Crystal record: Sc3Ru4Sb (R-3m)

The starting structure is a guess, made by putting other elements into another crystal's structure, and relaxing or resizing it with learned potentials.

Structure relaxed by r2SCAN in the program VASP. Also run on that structure: RPA@r2SCAN (VASP). Relaxed separately: PBEsol (GPAW) and the machine-learned potential SevenNet-0.

Computing times, on virtual CPUs of a shared Intel Xeon server
Method | k-points | One run
r2SCAN (VASP) | 10×10×10 | not given
r2SCAN (GPAW) | 10×10×10 | 40 min on 8 CPUs
PBEsol (GPAW) | 10×10×10 | 7.4 min on 8 CPUs
LAK (VASP) | 10×10×10 | not given
RPA@r2SCAN (VASP) | n/a | not given
SevenNet-0 | n/a | under 1 s on 1 CPU
PBEsol+DMFT (w2dynamics) | 10×10×10 | not given
One run is the wall time to compute the 8-atom cell from scratch, at fixed geometry with those k-points, plus any analysis of its bands, orbitals and charges, which differs between methods. The RPA's time for a cell covers about twenty starts of its program, on the primitive cell and several k-meshes, which count as one run. DMFT's k-points and times are for primitive cells, which can have fewer atoms, and one run covers its bands and all the iterations of its loop.

The RPA's numerical error is about 5 meV per atom in a crystal with a clear gap and 15 in one without, or at times three times that, so it doesn't resolve smaller differences. The density of states is a broadened average over interpolated bands, and can be 20% or more from the value at the Fermi level itself.

data_Sc3Ru4Sb
_symmetry_space_group_name_H-M 'R-3m'
_symmetry_Int_Tables_number 166
_cell_length_a 4.527
_cell_length_b 4.527
_cell_length_c 22.017
_cell_angle_alpha 90
_cell_angle_beta 90
_cell_angle_gamma 120
loop_
_atom_site_label
_atom_site_fract_x
_atom_site_fract_y
_atom_site_fract_z
Sc1 0 0 0
Sc2 0 0 0.2491
Ru1 0 0 0.1262
Ru2 0 0 0.3773
Sb1 0 0 0.5

Formation energy (eV/atom): r2SCAN gives −0.608, PBEsol gives −0.540, RPA@r2SCAN gives −0.572, SevenNet-0 gives −0.589
Volume per atom (Å³): r2SCAN gives 16.28, PBEsol gives 15.85, SevenNet-0 gives 16.41
Bulk modulus (GPa): SevenNet-0 gives 165
Density of states at E_F (states/eV per atom): r2SCAN gives 0.61, PBEsol gives 0.68

It has no band gap in r2SCAN, and the states at the Fermi level are mainly Ru d. Dynamical mean-field theory (PBEsol+DMFT in w2dynamics; U = 4.7 eV and J = 0.62 eV on Ru d; a static U of 2 eV on Sb p) describes the paramagnet at 600 K. Such results depend on U and J, and some true Mott insulators stay metals. The paramagnet is a Fermi liquid. It has a mass enhancement of 1.1 and no large unscreened d moment.

At 0 K, SevenNet-0 finds no imaginary vibration in a supercell of 64 atoms.